Relaxed crystal structures

Fe2O(BO3) (Pnma), relaxed in r2SCAN:
{"group": "Pnma", "cell": {"a": 9.232, "b": 3.086, "c": 9.489}, "sites": [["Fe", "4c", 0.1167, 0.25, 0.5684], ["Fe", "4c", 0.1043, 0.25, 0.1981], ["B", "4c", 0.1642, 0.25, 0.88], ["O", "4c", 0.0175, 0.25, 0.8731], ["O", "4c", 0.244, 0.25, 0.7557], ["O", "4c", 0.2341, 0.25, 0.0096], ["O", "4c", 0.0099, 0.25, 0.3779]]}

MgFe2O4 (R3m), relaxed in r2SCAN:
{"group": "R3m", "cell": {"a": 5.937, "c": 28.991}, "sites": [["Mg", "3a", 0, 0, 0.19], ["Mg", "9b", 0.4983, 0.5017, 0.2505], ["Fe", "9b", 0.4999, 0.5001, 0.7517], ["Fe", "3a", 0, 0, -0.0022], ["Fe", "3a", 0, 0, 0.5069], ["Fe", "3a", 0, 0, 0.3125], ["Fe", "3a", 0, 0, 0.6878], ["Fe", "3a", 0, 0, 0.8159], ["O", "3a", 0, 0, 0.1204], ["O", "3a", 0, 0, 0.3796], ["O", "3a", 0, 0, 0.6256], ["O", "3a", 0, 0, 0.8787], ["O", "9b", 0.8414, 0.1586, 0.0446], ["O", "9b", 0.8455, 0.1545, 0.5432], ["O", "9b", 0.1604, 0.8396, 0.4567], ["O", "9b", 0.1581, 0.8419, 0.9616]]}

MgFe2O4 (R-3m), relaxed in r2SCAN:
{"group": "R-3m", "cell": {"a": 5.932, "c": 29.17}, "sites": [["Mg", "3a", 0, 0, 0], ["Mg", "3b", 0, 0, 0.5], ["Mg", "6c", 0, 0, 0.1888], ["Fe", "6c", 0, 0, 0.311], ["Fe", "18h", 0.5009, 0.4991, 0.7506], ["O", "6c", 0, 0, 0.1201], ["O", "6c", 0, 0, 0.3757], ["O", "18h", 0.1543, 0.8457, 0.4546], ["O", "18h", 0.8407, 0.1593, 0.0435]]}

CuFe2O4 (Cm), relaxed in r2SCAN:
{"group": "Cm", "cell": {"a": 10.37, "b": 5.845, "c": 10.372, "beta": 111.51}, "sites": [["Cu", "2a", 0.187, 0, 0.561], ["Cu", "2a", 0.4934, 0, 0.503], ["Cu", "2a", 0.2422, 0, 0.2545], ["Cu", "2a", -0.0009, 0, 0.0038], ["Fe", "2a", 0.3163, 0, 0.9338], ["Fe", "2a", 0.6778, 0, 0.0696], ["Fe", "2a", 0.8108, 0, 0.4356], ["Fe", "2a", 0.7483, 0, 0.7488], ["Fe", "4b", 0.0019, 0.2504, 0.7511], ["Fe", "4b", 0.4922, 0.2498, 0.252], ["O", "2a", 0.0951, 0, 0.3682], ["O", "2a", 0.3853, 0, 0.1263], ["O", "2a", 0.6265, 0, 0.8739], ["O", "2a", 0.8733, 0, 0.6334], ["O", "2a", 0.8685, 0, 0.1417], ["O", "4b", 0.1153, 0.232, 0.1312], ["O", "2a", 0.3799, 0, 0.6557], ["O", "4b", 0.6153, 0.2268, 0.6318], ["O", "2a", 0.6183, 0, 0.3597], ["O", "4b", 0.372, 0.2305, 0.3735], ["O", "2a", 0.1231, 0, 0.8593], ["O", "4b", 0.8818, 0.2316, 0.8741]]}

CuFe2O4 (R3m), relaxed in r2SCAN:
{"group": "R3m", "cell": {"a": 5.909, "c": 28.917}, "sites": [["Cu", "3a", 0, 0, 0.19], ["Cu", "9b", 0.4988, 0.5012, 0.2506], ["Fe", "9b", 0.4995, 0.5005, 0.751], ["Fe", "3a", 0, 0, -0.0025], ["Fe", "3a", 0, 0, 0.5057], ["Fe", "3a", 0, 0, 0.3108], ["Fe", "3a", 0, 0, 0.6881], ["Fe", "3a", 0, 0, 0.8145], ["O", "3a", 0, 0, 0.1204], ["O", "3a", 0, 0, 0.3774], ["O", "3a", 0, 0, 0.6257], ["O", "3a", 0, 0, 0.8779], ["O", "9b", 0.8419, 0.1581, 0.0433], ["O", "9b", 0.8463, 0.1537, 0.5449], ["O", "9b", 0.1575, 0.8425, 0.4565], ["O", "9b", 0.1581, 0.8419, 0.9591]]}

CuFe2O4 (Cm), relaxed in r2SCAN:
{"group": "Cm", "cell": {"a": 10.334, "b": 5.841, "c": 10.554, "beta": 112.47}, "sites": [["Cu", "2a", 0.19, 0, 0.57], ["Cu", "2a", 0.7394, 0, 0.7491], ["Cu", "4b", -0.0122, 0.251, 0.7469], ["Fe", "2a", 0.2373, 0, 0.2479], ["Fe", "4b", 0.4891, 0.2507, 0.2486], ["Fe", "2a", 0.9706, 0, 0.989], ["Fe", "2a", 0.504, 0, 0.5114], ["Fe", "2a", 0.2862, 0, 0.9353], ["Fe", "2a", 0.6652, 0, 0.0564], ["Fe", "2a", 0.8111, 0, 0.4391], ["O", "2a", 0.1134, 0, 0.3529], ["O", "2a", 0.3601, 0, 0.1324], ["O", "2a", 0.5852, 0, 0.87], ["O", "2a", 0.8924, 0, 0.6249], ["O", "2a", 0.8655, 0, 0.128], ["O", "4b", 0.1042, 0.2376, 0.1249], ["O", "2a", 0.3897, 0, 0.6208], ["O", "4b", 0.6303, 0.2216, 0.6137], ["O", "2a", 0.6094, 0, 0.3614], ["O", "4b", 0.3732, 0.2354, 0.3666], ["O", "2a", 0.09, 0, 0.8751], ["O", "4b", 0.8466, 0.2331, 0.8825]]}

CuFe2O4 (P4122), relaxed in r2SCAN:
{"group": "P4_122", "cell": {"a": 5.771, "c": 8.766}, "sites": [["Cu", "4b", 0.5, 0.251, 0], ["Fe", "4a", 0, 0.2572, 0], ["Fe", "4c", 0.2492, 0.2492, 0.375], ["O", "8d", 0.988, 0.247, 0.2419], ["O", "8d", 0.5184, 0.2478, 0.2606]]}
